Relaxed point defects in CuCd2InS4 (I-4)

Each is one defect in a periodic cell, named by the atoms that it adds and removes. Nearby atoms may have rearranged, and its site needn't be the most stable one. Unless it was free, the lattice is the bulk crystal's, which may come from another functional.

Cu in place of one S atom (Cd12Cu7In6S23, charge +1), loosely relaxed in r2SCAN:
48
Lattice="2.8617 -8.5851 -5.6675 2.8617 8.5851 -5.6675 8.5851 -2.8617 5.6675" pbc="T T T"
In 8.557 0.023 -8.476
Cd 5.837 -2.915 -8.436
S 7.441 -4.339 -7.07
S 4.153 -1.499 -7.092
S 4.183 4.247 -7.057
S 9.87 -1.481 -7.005
S 7.277 1.53 -7.005
Cd 5.767 -5.709 -5.756
Cu 8.559 -2.88 -5.715
Cu 2.898 -2.835 -5.709
Cd 5.672 0.002 -5.709
Cd 11.427 0.014 -5.655
Cd 5.646 5.647 -5.541
S 4.236 -4.179 -4.399
S 7.227 -1.55 -4.371
S 4.207 1.623 -4.412
S 7.206 -7.26 -4.304
S 9.929 -4.122 -4.312
S 12.941 -1.541 -4.328
S 9.929 1.601 -4.331
S 7.256 4.15 -4.325
S 4.2 7.311 -4.323
Cd 2.894 -5.711 -2.869
In 5.772 -2.944 -2.922
Cd 2.834 0.085 -2.939
Cd 8.622 -5.737 -2.825
In 11.408 -2.754 -2.8
Cd 8.39 0.235 -2.843
In 5.974 2.608 -2.806
Cd 8.537 5.742 -2.829
Cu 5.905 0.196 -2.038
S 7.048 -4.366 -1.373
S 4.431 -1.38 -1.415
S 10.021 -1.219 -1.419
S 1.311 1.357 -1.355
S 10.173 4.408 -1.396
S 10.152 -7.078 -1.326
Cd 8.616 -2.853 -0.068
Cu 11.437 0.011 -0.107
Cu 11.432 -11.416 -0.012
Cu 5.732 -5.693 -0.032
Cd 8.91 3.154 0.336
Cu 5.426 -0.343 0.367
S 10.11 -4.405 1.29
S 7.137 -1.339 1.363
S 10.14 1.273 1.358
In 8.614 -5.698 2.787
In 8.583 0.02 2.859

Cu in place of one S atom (Cd12Cu7In6S23, charge -1), relaxed in r2SCAN:
48
Lattice="2.8617 -8.5851 -5.6675 2.8617 8.5851 -5.6675 8.5851 -2.8617 5.6675" pbc="T T T"
Cd 5.756 -2.799 -8.503
S 4.122 4.239 -7.069
S 4.189 -1.46 -7.034
S 9.895 -1.473 -7.006
S 7.295 1.526 -7.032
S 7.285 -4.015 -6.946
Cd 5.757 -5.621 -5.768
Cu 2.91 -2.839 -5.701
Cd 5.776 -0.009 -5.631
Cd 5.701 5.613 -5.617
Cu 8.594 -2.77 -5.526
S 10.075 -4.266 -4.504
S 4.144 1.566 -4.525
S 12.989 -1.532 -4.355
S 4.257 7.319 -4.364
S 7.234 -7.234 -4.346
S 4.262 -4.115 -4.321
S 9.951 1.611 -4.344
S 7.126 4.061 -4.245
S 7.362 -1.354 -4.145
Cd 8.685 -5.652 -2.905
In 11.465 -2.917 -2.947
In 5.817 -2.804 -2.871
Cd 2.918 0.082 -2.915
In 5.73 -8.564 -2.833
Cd 2.878 -5.686 -2.845
Cd 8.509 5.625 -2.824
In 5.532 2.637 -2.654
Cd 8.624 0.437 -2.445
S 10.138 -1.427 -1.484
S 10.158 -7.06 -1.351
S 7.033 -4.388 -1.386
S 4.36 -1.42 -1.37
S 1.346 1.389 -1.375
S 10.182 4.392 -1.341
Cu 6.621 1.15 -1.011
Cd 8.708 2.485 -0.339
Cd 8.624 -2.872 -0.088
Cu 11.349 -0.011 -0.139
Cd 8.58 -8.559 0.011
Cu 5.685 -5.673 0.012
Cu 0.04 0.039 -0.035
Cu 5.36 -0.415 0.358
S 10.131 -4.39 1.302
S 7.107 -1.37 1.366
S 10.197 1.27 1.408
In 8.604 -5.647 2.78
In 8.607 0.036 2.818

Cu in place of one In atom (Cd12Cu7In5S24, charge -2), relaxed in r2SCAN:
48
Lattice="2.8617 -8.5851 -5.6675 2.8617 8.5851 -5.6675 8.5851 -2.8617 5.6675" pbc="T T T"
In 8.575 -0.008 -8.505
Cd 5.805 -2.935 -8.439
S 7.396 -4.307 -7.106
S 4.2 -1.485 -7.019
S 9.888 -1.512 -7.014
S 7.292 1.496 -7.004
S 4.155 4.218 -7.007
Cd 5.814 -5.667 -5.764
Cu 8.532 -2.898 -5.712
Cu 2.888 -2.843 -5.675
Cd 11.436 -0.003 -5.671
Cd 5.657 0.087 -5.571
Cu 2.89 2.821 -5.625
Cu 8.538 2.899 -5.621
Cd 5.793 5.632 -5.588
S 7.224 -7.301 -4.331
S 4.238 -4.177 -4.332
S 9.943 -4.157 -4.335
S 7.228 -1.551 -4.331
S 12.957 -1.566 -4.323
S 9.951 1.564 -4.322
S 4.227 7.261 -4.329
S 4.305 1.684 -4.229
S 7.135 4.042 -4.228
Cd 8.578 -5.72 -2.856
Cd 2.942 0.094 -2.888
Cd 8.512 5.635 -2.906
Cd 2.871 -5.718 -2.819
In 11.442 -2.874 -2.83
In 5.722 -2.837 -2.839
Cd 8.49 0.077 -2.774
Cu 5.723 2.855 -2.835
S 10.141 -1.344 -1.362
S 6.904 1.438 -1.431
S 10.154 -7.075 -1.345
S 7.019 -4.365 -1.345
S 4.398 -1.373 -1.339
S 1.303 1.357 -1.332
S 10.123 4.357 -1.344
Cu 5.747 0.021 -0.054
Cd 8.498 2.783 -0.082
Cd 8.59 -2.848 -0.004
Cu 11.448 5.693 -0.009
S 10.078 1.32 1.338
S 10.104 -4.406 1.353
S 7.072 -1.309 1.355
In 8.589 -5.712 2.841
In 8.603 -0.008 2.822

Cu in place of one In atom (Cd12Cu7In5S24, charge -1, atomic moments summing to 0.9 μB), relaxed in r2SCAN:
48
Lattice="2.8617 -8.5851 -5.6675 2.8617 8.5851 -5.6675 8.5851 -2.8617 5.6675" pbc="T T T"
Cd 5.809 -2.939 -8.455
In 8.574 -0.01 -8.5
S 7.42 -4.32 -7.093
S 4.204 -1.5 -7.025
S 9.889 -1.511 -7.013
S 7.287 1.5 -7.006
S 4.157 4.216 -7.013
Cd 5.808 -5.689 -5.754
Cu 8.538 -2.901 -5.7
Cu 2.886 -2.838 -5.669
Cd 11.437 -0.002 -5.669
Cu 2.87 8.55 -5.665
Cd 5.662 0.076 -5.601
Cu 2.887 2.825 -5.62
Cu 8.533 2.899 -5.619
Cd 5.784 5.644 -5.616
S 7.223 -7.304 -4.322
S 4.245 -4.179 -4.35
S 9.943 -4.157 -4.317
S 7.225 -1.555 -4.338
S 12.96 -1.565 -4.325
S 9.942 1.57 -4.316
S 4.234 7.253 -4.327
S 4.299 1.67 -4.237
S 7.135 4.055 -4.233
Cd 2.929 0.083 -2.878
Cd 8.52 5.648 -2.896
Cd 2.876 -5.715 -2.834
Cd 8.576 -5.725 -2.841
In 11.452 -2.865 -2.828
In 5.717 -2.849 -2.844
Cd 8.49 0.075 -2.791
Cu 5.725 2.86 -2.84
S 10.134 -1.336 -1.36
S 6.884 1.449 -1.422
S 10.153 -7.074 -1.338
S 7.013 -4.363 -1.341
S 4.407 -1.371 -1.345
S 1.299 1.352 -1.335
S 10.128 4.363 -1.345
Cd 8.504 2.81 -0.075
Cd 8.589 -2.853 -0.004
Cu 5.758 0.025 -0.045
S 7.07 -1.304 1.348
S 10.072 1.316 1.335
S 10.105 -4.404 1.352
In 8.592 -5.707 2.84
In 8.592 -0.006 2.833

Cd in place of one S atom (Cd13Cu6In6S23, charge +2), relaxed in r2SCAN:
48
Lattice="2.8617 -8.5851 -5.6675 2.8617 8.5851 -5.6675 8.5851 -2.8617 5.6675" pbc="T T T"
Cd 5.733 -2.871 -8.522
In 8.505 -0.015 -8.491
S 4.15 4.21 -7.054
S 7.297 -4.243 -7.028
S 4.162 -1.523 -7.047
S 9.856 -1.501 -7.033
S 7.256 1.52 -7.025
Cd 5.67 -5.711 -5.72
Cu 8.555 -2.871 -5.704
Cd 5.691 0.014 -5.718
Cd 5.666 5.706 -5.689
S 4.204 -4.159 -4.356
S 9.914 -4.164 -4.352
S 7.188 -1.568 -4.368
S 12.927 -1.569 -4.357
S 4.2 1.57 -4.353
S 9.949 1.595 -4.4
S 7.234 4.166 -4.379
S 4.184 7.282 -4.364
S 7.166 -7.262 -4.312
Cd 8.807 -0.168 -3.099
Cd 2.85 -5.73 -2.882
In 5.724 -2.911 -2.867
In 11.466 -2.874 -2.854
Cd 2.81 0.035 -2.872
In 5.712 2.902 -2.92
Cd 8.529 5.738 -2.865
Cd 8.596 -5.735 -2.832
S 10.151 -7.069 -1.354
S 7.017 -4.382 -1.374
S 4.395 -1.366 -1.402
S 10.136 -1.365 -1.351
S 1.264 1.348 -1.36
S 10.154 4.398 -1.442
Cd 6.833 0.935 -1.091
Cd 8.593 -8.597 -0.057
Cu 5.699 -5.707 -0.052
Cd 8.604 -2.939 -0.05
Cu 11.46 -0.02 -0.058
Cu 11.457 -5.718 -0.032
Cu 11.407 5.713 -0.033
Cd 8.783 3.054 0.129
Cu 5.271 -0.454 0.441
S 10.111 -4.433 1.315
S 7.134 -1.312 1.298
S 10.091 1.268 1.294
In 8.606 -5.737 2.784
In 8.585 0.027 2.845

Cd in place of one S atom (Cd13Cu6In6S23, charge -2), loosely relaxed in r2SCAN:
48
Lattice="2.8617 -8.5851 -5.6675 2.8617 8.5851 -5.6675 8.5851 -2.8617 5.6675" pbc="T T T"
Cd 5.66 -2.919 -8.498
In 8.49 0.015 -8.411
S 9.971 -1.472 -7.076
S 4.045 4.183 -7.08
S 7.239 -4.121 -6.97
S 4.225 -1.482 -7.011
S 7.236 1.603 -7.007
Cu 8.753 -2.935 -5.707
Cd 5.637 -5.497 -5.582
Cu 2.944 -2.784 -5.604
Cd 5.767 0.021 -5.603
Cd 5.487 5.484 -5.447
S 10.149 -4.375 -4.559
S 7.56 -1.415 -4.525
S 10.093 1.721 -4.49
S 4.206 1.585 -4.361
S 13.007 -1.474 -4.339
S 4.128 7.315 -4.252
S 7.093 -7.164 -4.204
S 7.126 4.038 -4.194
S 4.372 -3.848 -4.129
In 11.544 -3.016 -3.012
Cd 8.647 -5.562 -2.886
Cd 2.938 -5.537 -2.886
Cd 8.564 5.634 -2.882
Cd 2.866 0.134 -2.801
Cd 9.011 0.161 -2.819
In 6.013 -2.276 -2.626
In 5.682 2.632 -2.461
S 10.313 -1.551 -1.456
S 7.013 -4.283 -1.394
Cd 6.698 0.273 -1.444
S 10.173 4.383 -1.359
S 10.197 -6.955 -1.345
S 1.289 1.486 -1.297
S 3.953 -1.476 -1.146
Cd 8.625 2.312 -0.686
Cd 8.661 -8.545 -0.079
Cd 8.568 -2.776 -0.097
Cu 11.448 -11.412 -0.025
Cu 5.682 -5.593 -0.029
Cu 11.388 -0.077 -0.027
Cu 5.063 -0.394 0.486
S 10.124 -4.272 1.305
S 7.011 -1.246 1.345
S 10.078 1.269 1.304
In 8.667 -5.595 2.779
In 8.57 0.078 2.832

Cd in place of one S atom (Cd13Cu6In6S23, charge +1, atomic moments summing to 0.6 μB), relaxed in r2SCAN:
48
Lattice="2.8617 -8.5851 -5.6675 2.8617 8.5851 -5.6675 8.5851 -2.8617 5.6675" pbc="T T T"
Cd 5.783 -2.853 -8.475
In 8.527 -0.002 -8.504
S 4.138 4.229 -7.07
S 7.32 -4.238 -7.029
S 4.157 -1.528 -7.043
S 9.853 -1.49 -7.027
S 7.262 1.521 -7.031
Cd 5.695 -5.69 -5.747
Cu 8.544 -2.859 -5.69
Cd 5.684 0.014 -5.715
Cd 5.663 5.708 -5.684
S 4.119 1.548 -4.462
S 4.211 -4.157 -4.356
S 9.953 -4.165 -4.388
S 7.2 -1.543 -4.351
S 12.928 -1.548 -4.352
S 9.939 1.613 -4.399
S 7.178 4.155 -4.379
S 4.191 7.3 -4.36
S 7.187 -7.26 -4.331
Cd 8.775 -0.103 -3.035
Cd 2.852 -5.716 -2.873
Cd 8.618 -5.709 -2.87
In 5.724 -2.889 -2.867
In 11.468 -2.891 -2.872
Cd 2.825 0.046 -2.896
In 5.676 2.75 -2.919
Cd 8.492 5.67 -2.841
S 10.14 -7.076 -1.372
S 7.021 -4.382 -1.392
S 4.39 -1.359 -1.4
S 10.13 -1.389 -1.382
S 1.279 1.344 -1.354
S 10.137 4.386 -1.388
Cd 6.931 1.045 -1.035
Cd 8.582 -8.584 -0.053
Cd 8.589 -2.921 -0.052
Cu 11.406 0.018 -0.105
Cu 5.686 -5.683 -0.049
Cu 11.443 -5.733 -0.036
Cu 11.405 5.73 -0.024
Cd 8.758 2.878 0.087
Cu 5.326 -0.441 0.412
S 10.097 -4.435 1.308
S 7.114 -1.369 1.362
S 10.181 1.257 1.395
In 8.581 -5.702 2.796
In 8.597 0.015 2.836

Cd in place of one S atom (Cd13Cu6In6S23, charge -1, atomic moments summing to 0.6 μB), loosely relaxed in r2SCAN:
48
Lattice="2.8617 -8.5851 -5.6675 2.8617 8.5851 -5.6675 8.5851 -2.8617 5.6675" pbc="T T T"
Cd 5.674 -2.787 -8.547
In 8.548 -0.006 -8.451
S 4.117 4.242 -7.077
S 4.189 -1.458 -7.014
S 9.893 -1.479 -6.98
S 7.275 1.529 -7.003
S 7.188 -3.947 -6.926
Cd 5.742 -5.627 -5.722
Cu 2.917 -2.838 -5.693
Cd 5.681 5.672 -5.67
Cd 5.763 -0.004 -5.602
Cu 8.612 -2.803 -5.524
S 10.071 -4.32 -4.532
S 4.172 1.625 -4.493
S 12.98 -1.538 -4.356
S 9.993 1.641 -4.367
S 7.187 -7.257 -4.287
S 4.254 -4.107 -4.293
S 7.152 4.15 -4.295
S 4.236 7.318 -4.35
S 7.371 -1.385 -4.178
In 11.469 -2.969 -2.974
Cd 8.677 -5.66 -2.893
In 5.829 -2.797 -2.858
Cd 2.924 0.122 -2.915
Cd 2.869 -5.697 -2.842
Cd 8.516 5.636 -2.776
In 5.511 2.915 -2.716
Cd 8.839 0.286 -2.53
S 7.034 -4.39 -1.373
S 10.213 -1.512 -1.426
S 4.378 -1.374 -1.362
S 1.357 1.39 -1.356
S 10.17 -7.051 -1.346
S 10.21 4.399 -1.349
Cd 6.548 0.92 -1.249
Cd 8.703 2.512 -0.402
Cd 8.599 -2.878 -0.064
Cu 11.368 -0.003 -0.142
Cd 8.603 -8.557 -0.002
Cu 5.682 -5.667 0.007
Cu 0.041 0.042 -0.027
Cu 5.297 -0.487 0.504
S 10.161 -4.365 1.303
S 7.11 -1.394 1.422
S 10.15 1.268 1.359
In 8.64 -5.621 2.773
In 8.621 0.033 2.842

Cd in place of one In atom (Cd13Cu6In5S24, charge -1), loosely relaxed in r2SCAN:
48
Lattice="2.8617 -8.5851 -5.6675 2.8617 8.5851 -5.6675 8.5851 -2.8617 5.6675" pbc="T T T"
Cd 5.746 -2.877 -8.479
In 8.581 -0.004 -8.5
Cd 5.723 2.864 -8.481
S 7.256 -4.182 -6.972
S 4.152 -1.51 -7.02
S 9.889 -1.502 -7.008
S 7.292 1.499 -7.005
S 4.144 4.218 -7.007
Cd 5.74 -5.699 -5.688
Cu 8.56 -2.839 -5.664
Cd 5.692 0.012 -5.653
Cd 5.742 5.702 -5.654
S 4.183 1.53 -4.361
S 7.271 4.192 -4.369
S 7.221 -7.292 -4.321
S 4.214 -4.165 -4.308
S 9.948 -4.149 -4.343
S 12.96 -1.561 -4.32
S 7.22 -1.538 -4.313
S 9.948 1.56 -4.335
S 4.222 7.281 -4.326
Cd 8.6 -5.72 -2.865
Cd 2.875 0.02 -2.859
Cd 8.569 5.701 -2.855
In 11.447 -2.868 -2.839
In 5.72 -2.841 -2.834
Cd 8.554 0.036 -2.812
Cd 5.73 2.861 -2.834
In 11.438 2.862 -2.833
S 10.149 -7.085 -1.354
S 7.045 -4.359 -1.375
S 10.131 -1.368 -1.374
S 4.412 -1.354 -1.345
S 7.043 1.316 -1.288
S 1.303 1.354 -1.333
S 10.144 4.362 -1.341
Cd 8.589 -8.588 -0.003
Cu 5.74 -5.709 -0.016
Cu 11.444 -5.734 0
Cd 8.587 -2.859 -0.005
Cu 5.711 -0.02 0.019
Cu 11.436 -0.033 -0.016
Cd 8.573 2.831 -0.018
Cu 11.446 5.712 -0.005
S 10.081 -4.431 1.343
S 10.106 1.3 1.341
S 7.099 -1.31 1.365
In 8.611 -0.001 2.829

In in place of one S atom (Cd12Cu6In7S23, charge +1), relaxed in r2SCAN:
48
Lattice="2.8617 -8.5851 -5.6675 2.8617 8.5851 -5.6675 8.5851 -2.8617 5.6675" pbc="T T T"
In 8.564 0.023 -8.494
Cd 5.912 -2.857 -8.352
S 7.47 -4.365 -7.052
S 4.148 -1.506 -7.072
S 4.15 4.257 -7.055
S 9.873 -1.46 -7.001
S 7.286 1.547 -7.035
Cd 5.738 -5.674 -5.764
Cd 5.669 0.036 -5.768
Cu 8.566 -2.883 -5.713
Cu 2.876 -2.824 -5.686
Cd 5.674 5.75 -5.67
Cu 14.261 -2.837 -5.64
S 7.14 -1.598 -4.454
S 4.068 1.537 -4.545
S 4.233 -4.144 -4.378
S 9.932 1.654 -4.394
S 7.182 4.181 -4.398
S 7.231 -7.242 -4.325
S 9.966 -4.046 -4.293
S 12.935 -1.501 -4.313
S 4.203 7.317 -4.313
Cd 8.684 -0.128 -3.208
In 5.784 2.549 -3.05
Cd 2.878 -5.669 -2.864
Cd 8.654 -5.678 -2.854
In 5.717 -2.876 -2.862
Cd 2.84 0.067 -2.896
In 11.454 -2.762 -2.786
Cd 8.477 5.624 -2.776
S 10.17 -7.05 -1.355
S 7.04 -4.35 -1.398
S 4.424 -1.316 -1.389
S 10.014 -1.247 -1.392
S 1.297 1.331 -1.311
S 10.129 4.368 -1.308
In 6.99 1.293 -0.804
Cu 5.695 -5.64 -0.06
Cu 11.361 0.086 -0.114
Cd 8.603 -8.54 -0.034
Cd 8.594 -2.888 -0.038
Cu 5.411 -0.421 0.41
Cd 8.852 2.963 0.379
S 10.086 -4.416 1.326
S 7.126 -1.405 1.447
S 10.284 1.265 1.531
In 8.57 -5.681 2.83
In 8.627 0.014 2.876

In in place of one S atom (Cd12Cu6In7S23, charge +3), relaxed in r2SCAN:
48
Lattice="2.8617 -8.5851 -5.6675 2.8617 8.5851 -5.6675 8.5851 -2.8617 5.6675" pbc="T T T"
In 8.545 0.016 -8.496
Cd 5.752 -2.831 -8.449
S 4.174 -1.526 -6.973
S 9.851 -1.467 -6.997
S 7.271 1.538 -7.029
S 4.175 4.224 -7.048
S 7.306 -4.183 -6.917
Cd 5.668 -5.753 -5.715
Cu 14.25 -2.866 -5.684
Cd 5.716 0.049 -5.75
Cu 2.895 2.883 -5.714
Cd 5.622 5.74 -5.651
Cu 8.574 -2.789 -5.615
S 4.188 -4.195 -4.377
S 9.966 1.611 -4.406
S 7.253 4.221 -4.387
S 7.192 -7.268 -4.343
S 9.93 -4.118 -4.297
S 12.915 -1.569 -4.337
S 4.194 1.576 -4.324
S 4.18 7.313 -4.333
S 7.159 -1.497 -4.236
Cd 9.079 -0.261 -3.132
In 5.573 3.152 -3.004
Cd 8.61 -5.755 -2.858
Cd 2.843 -5.743 -2.881
In 5.709 -3.046 -2.866
Cd 2.698 0.043 -2.894
In 11.504 -2.87 -2.782
In 6.349 0.464 -1.965
S 4.405 -1.366 -1.457
S 10.165 -7.062 -1.374
S 7.034 -4.429 -1.357
S 10.152 4.404 -1.435
S 10.177 -1.401 -1.258
S 1.239 1.357 -1.348
Cd 8.634 -8.576 -0.069
Cu 5.685 -5.711 -0.032
Cu 11.444 -5.744 -0.024
Cd 8.568 -2.956 -0.011
Cd 8.917 3.181 0.311
Cu 5.363 -0.401 0.375
S 10.1 -4.464 1.31
S 7.133 -1.324 1.315
S 10.147 1.295 1.35
In 8.6 -5.729 2.808
Cd 5.68 -2.797 2.849
In 8.585 0.035 2.825

In in place of one S atom (Cd12Cu6In7S23, charge -1), loosely relaxed in r2SCAN:
48
Lattice="2.8617 -8.5851 -5.6675 2.8617 8.5851 -5.6675 8.5851 -2.8617 5.6675" pbc="T T T"
Cd 5.727 -2.963 -8.551
In 8.503 -0.007 -8.462
Cd 5.653 2.85 -8.481
S 4.239 -1.565 -7.054
S 4.01 4.249 -7.111
S 7.255 -4.142 -6.956
S 9.828 -1.488 -6.979
S 7.236 1.526 -6.993
Cd 5.689 -5.68 -5.741
Cd 11.421 0.009 -5.68
Cu 8.534 2.907 -5.654
Cu 8.507 -2.806 -5.562
Cd 5.653 0.018 -5.619
Cd 5.555 5.584 -5.596
S 9.976 -4.272 -4.489
S 4.127 -4.203 -4.36
S 12.944 -1.563 -4.37
S 10.029 1.663 -4.378
S 7.136 -7.309 -4.342
S 4.302 1.73 -4.318
S 7.176 4.186 -4.315
S 4.171 7.294 -4.319
S 7.195 -1.455 -4.227
In 11.519 -3.054 -2.98
Cd 2.902 0.159 -2.974
Cd 8.582 -5.707 -2.923
In 5.663 -2.88 -2.93
Cd 8.507 5.715 -2.817
In 5.929 2.799 -2.499
Cd 9.549 0.614 -2.057
In 6.869 0.2 -1.725
S 10.101 -7.068 -1.384
S 6.963 -4.39 -1.424
S 4.134 -1.528 -1.428
S 1.299 1.392 -1.416
S 10.209 4.483 -1.397
S 10.382 -1.647 -1.32
Cd 8.42 2.735 -0.533
Cu 11.444 -5.713 -0.078
Cd 8.496 -2.825 -0.137
Cu 0.043 0.046 -0.027
Cu 11.392 0.007 0.032
Cu 5.238 -0.433 0.227
S 10.148 -4.298 1.204
S 7.021 -1.323 1.344
S 9.994 1.351 1.283
In 8.654 -5.502 2.708
In 8.563 0.044 2.79

In in place of one S atom (Cd12Cu6In7S23, charge -3), loosely relaxed in r2SCAN:
48
Lattice="2.8617 -8.5851 -5.6675 2.8617 8.5851 -5.6675 8.5851 -2.8617 5.6675" pbc="T T T"
Cd 5.762 -2.892 -8.499
In 8.487 0.027 -8.39
S 7.293 -4.256 -7.108
S 4.086 4.237 -7.09
S 4.158 -1.562 -7.036
S 9.882 -1.514 -7.001
S 7.17 1.569 -6.955
Cu 8.61 -2.979 -5.771
Cd 5.797 -5.702 -5.719
Cd 5.601 0.022 -5.642
S 7.156 -1.677 -4.591
S 4.101 1.622 -4.466
S 10 1.612 -4.503
S 12.992 -1.55 -4.353
S 7.17 4.258 -4.437
S 4.244 -4.155 -4.343
S 9.951 -4.087 -4.274
S 4.217 7.301 -4.301
S 7.151 -7.315 -4.219
Cd 8.531 -0.028 -3.097
Cd 2.845 -5.658 -2.859
Cd 8.615 -5.705 -2.866
In 5.751 -2.76 -2.879
Cd 2.874 0.079 -2.91
In 11.517 -2.863 -2.825
In 5.887 2.66 -2.846
Cd 8.498 5.533 -2.73
S 10.186 -1.365 -1.469
S 10.171 -7.085 -1.384
S 7.027 -4.316 -1.408
S 4.392 -1.302 -1.36
S 1.324 1.355 -1.323
S 10.167 4.31 -1.279
In 7.027 0.883 -1.145
Cd 8.626 -8.603 -0.057
Cu 5.696 -5.629 -0.056
Cd 2.79 -2.823 -0.099
Cd 8.599 -2.768 -0.1
Cu 11.336 0.053 -0.091
Cu 11.421 -5.727 0.007
Cu 0.012 -0.028 -0.019
Cd 8.432 2.804 -0.009
Cu 5.482 -0.314 0.392
S 10.07 -4.377 1.297
S 10.118 1.315 1.372
S 7.066 -1.493 1.523
In 8.528 -5.686 2.768
In 8.626 -0.017 2.804

In in place of one S atom (Cd12Cu6In7S23, charge +2, atomic moments summing to 0.6 μB), relaxed in r2SCAN:
48
Lattice="2.8617 -8.5851 -5.6675 2.8617 8.5851 -5.6675 8.5851 -2.8617 5.6675" pbc="T T T"
In 8.552 0.012 -8.5
Cd 5.823 -2.837 -8.43
S 4.163 4.242 -7.051
S 7.36 -4.264 -7.011
S 4.167 -1.505 -7.038
S 9.871 -1.461 -7.009
S 7.289 1.542 -7.042
Cd 5.698 -5.688 -5.726
Cu 2.884 -2.832 -5.681
Cu 8.56 -2.842 -5.699
Cu 14.264 -2.835 -5.653
Cd 5.704 0.045 -5.749
Cd 5.678 5.742 -5.679
S 4.223 -4.144 -4.358
S 7.167 -1.559 -4.387
S 4.128 1.545 -4.45
S 9.926 1.643 -4.388
S 7.202 4.172 -4.38
S 7.232 -7.241 -4.334
S 9.942 -4.104 -4.333
S 12.923 -1.525 -4.325
S 4.203 7.313 -4.339
Cd 8.849 -0.217 -3.184
In 5.662 2.803 -2.987
Cd 2.871 -5.696 -2.872
In 5.722 -2.89 -2.859
Cd 2.821 0.047 -2.876
Cd 8.635 -5.698 -2.827
In 11.473 -2.831 -2.811
Cd 8.489 5.675 -2.799
S 7.037 -4.358 -1.383
S 4.418 -1.331 -1.395
S 10.162 4.4 -1.375
S 10.171 -7.047 -1.343
S 10.104 -1.324 -1.341
S 1.291 1.341 -1.324
In 6.927 1.221 -0.856
Cu 5.695 -5.649 -0.064
Cu 11.43 0.048 -0.077
Cd 8.601 -8.547 -0.039
Cd 8.599 -2.918 -0.024
Cd 8.905 3.069 0.31
Cu 5.382 -0.429 0.401
S 10.106 -4.426 1.329
S 7.131 -1.374 1.403
S 10.198 1.263 1.439
In 8.597 -5.707 2.811
In 8.605 0.016 2.886

In in place of one S atom (Cd12Cu6In7S23, charge -2, atomic moments summing to 0.6 μB), loosely relaxed in r2SCAN:
48
Lattice="2.8617 -8.5851 -5.6675 2.8617 8.5851 -5.6675 8.5851 -2.8617 5.6675" pbc="T T T"
Cd 5.764 -2.881 -8.475
In 8.515 0.006 -8.447
S 7.303 -4.26 -7.105
S 4.114 4.252 -7.091
S 4.154 -1.551 -7.025
S 9.887 -1.496 -7.022
S 7.224 1.534 -6.995
Cu 8.619 -2.964 -5.793
Cd 5.768 -5.676 -5.729
Cd 5.619 0.035 -5.657
S 7.142 -1.693 -4.597
S 4.115 1.624 -4.467
S 12.982 -1.54 -4.359
S 9.938 1.581 -4.441
S 7.175 4.233 -4.439
S 7.166 -7.292 -4.258
S 4.227 -4.148 -4.333
S 9.939 -4.054 -4.268
S 4.197 7.307 -4.318
Cd 8.533 -0.16 -3.074
Cd 2.857 -5.68 -2.857
Cd 8.619 -5.693 -2.871
In 5.747 -2.772 -2.877
Cd 2.867 0.093 -2.925
In 11.525 -2.857 -2.825
In 5.881 2.656 -2.84
Cd 8.503 5.544 -2.757
S 10.158 -7.075 -1.373
S 7.025 -4.318 -1.405
S 10.213 -1.361 -1.435
S 4.37 -1.32 -1.372
S 1.314 1.369 -1.342
S 10.148 4.315 -1.287
In 7.077 0.884 -1.144
Cu 5.7 -5.647 -0.059
Cd 2.789 -2.835 -0.058
Cd 8.606 -2.782 -0.104
Cu 11.363 0.077 -0.084
Cd 8.602 -8.58 -0.037
Cu 11.412 -5.716 0.017
Cd 8.428 2.828 0.032
Cu 5.462 -0.353 0.389
S 10.05 -4.386 1.318
S 10.133 1.323 1.389
S 7.086 -1.47 1.505
In 8.511 -5.7 2.779
In 8.618 0.013 2.805
Cu 8.583 -2.871 5.63

In in place of one Cu atom (Cd12Cu5In7S24, charge +2), relaxed in r2SCAN:
48
Lattice="2.8617 -8.5851 -5.6675 2.8617 8.5851 -5.6675 8.5851 -2.8617 5.6675" pbc="T T T"
Cd 5.65 -2.945 -8.424
S 7.31 -4.21 -7.014
S 4.169 -1.5 -6.992
S 9.867 -1.516 -6.997
S 7.283 1.507 -6.99
S 4.131 4.203 -6.999
Cu 2.877 -2.863 -5.665
Cu 8.554 -2.849 -5.655
Cd 5.816 -5.648 -5.577
Cd 5.728 0.001 -5.647
S 7.263 -7.301 -4.33
S 4.229 -4.144 -4.321
S 9.927 -4.149 -4.342
S 7.225 -1.554 -4.322
S 4.223 1.576 -4.339
S 9.92 1.564 -4.328
S 7.235 4.131 -4.327
S 12.867 -1.463 -4.232
S 4.311 7.184 -4.231
Cd 2.951 -0.064 -2.921
In 5.792 -8.508 -2.772
Cd 8.579 -5.7 -2.83
Cd 2.937 -5.643 -2.763
In 5.75 -2.851 -2.83
In 11.37 -2.928 -2.765
Cd 8.577 -0.007 -2.837
In 5.721 2.851 -2.835
S 7.006 1.337 -1.358
S 1.413 1.457 -1.437
S 10.046 4.277 -1.442
S 10.161 -7.058 -1.342
S 7.017 -4.371 -1.345
S 4.425 -1.365 -1.342
S 10.135 -1.355 -1.345
Cd 8.522 -8.51 -0.081
Cd 2.93 -2.947 -0.078
Cu 5.729 -5.725 -0.016
Cd 8.575 -2.869 -0.024
In 0.007 0.002 -0.01
Cu 5.725 -0.022 -0.027
Cu 11.435 -0.039 -0.01
Cd 8.496 2.789 0.055
S 10.093 -4.421 1.315
S 7.078 -1.307 1.319
S 10.099 1.285 1.319
Cd 5.635 -2.796 2.747
In 8.649 -5.792 2.751
In 8.515 0.065 2.765
